Relaxed point defects in InPb3Te4 (Pm-3m)

Each is one defect in a periodic cell, named by the atoms that it adds and removes. Nearby atoms may have rearranged, and its site needn't be the most stable one. Unless it was free, the lattice is the bulk crystal's, which may come from another functional.

One interstitial H atom (HIn4Pb12Te16), relaxed in r2SCAN with the lattice free:
33
Lattice="-6.5146 -6.4604 -6.5146 -6.4604 -6.5146 6.5146 -6.5147 6.5147 6.4604" pbc="T T T"
Te -6.574 -6.43 -3.272
Pb -6.535 -3.274 -3.223
Te -6.574 -3.225 -0.067
Te -9.787 -6.448 -0.049
Pb -9.801 -3.219 -0.044
In -12.974 -0.094 -0.002
In -6.459 -0.035 0.112
In -12.572 -6.897 0.399
Te -6.557 0.064 3.044
Te -9.771 -9.698 3.201
Te -13.02 -6.448 3.185
Te -6.524 -6.434 3.243
Pb -13.016 -3.219 3.171
Te -9.803 -3.18 3.168
Pb -6.501 -3.207 3.237
Te -3.289 -3.205 3.198
Pb -9.754 0.042 3.217
Pb -3.286 0.007 3.237
Pb -6.536 3.261 3.217
Pb -9.68 -6.473 3.292
H -7.048 0.554 5.924
Te -16.243 -6.43 6.397
Te -9.729 -6.434 6.448
Pb -16.194 -3.274 6.437
Te -13.038 -3.225 6.397
Te -9.928 0.064 6.415
Pb -9.754 3.261 6.436
Te -6.557 3.434 6.415
Pb -9.735 -3.207 6.471
Te -6.506 -3.221 6.466
In -12.86 -0.035 6.513
Te -9.774 -3.205 9.683
Pb -9.735 0.007 9.685
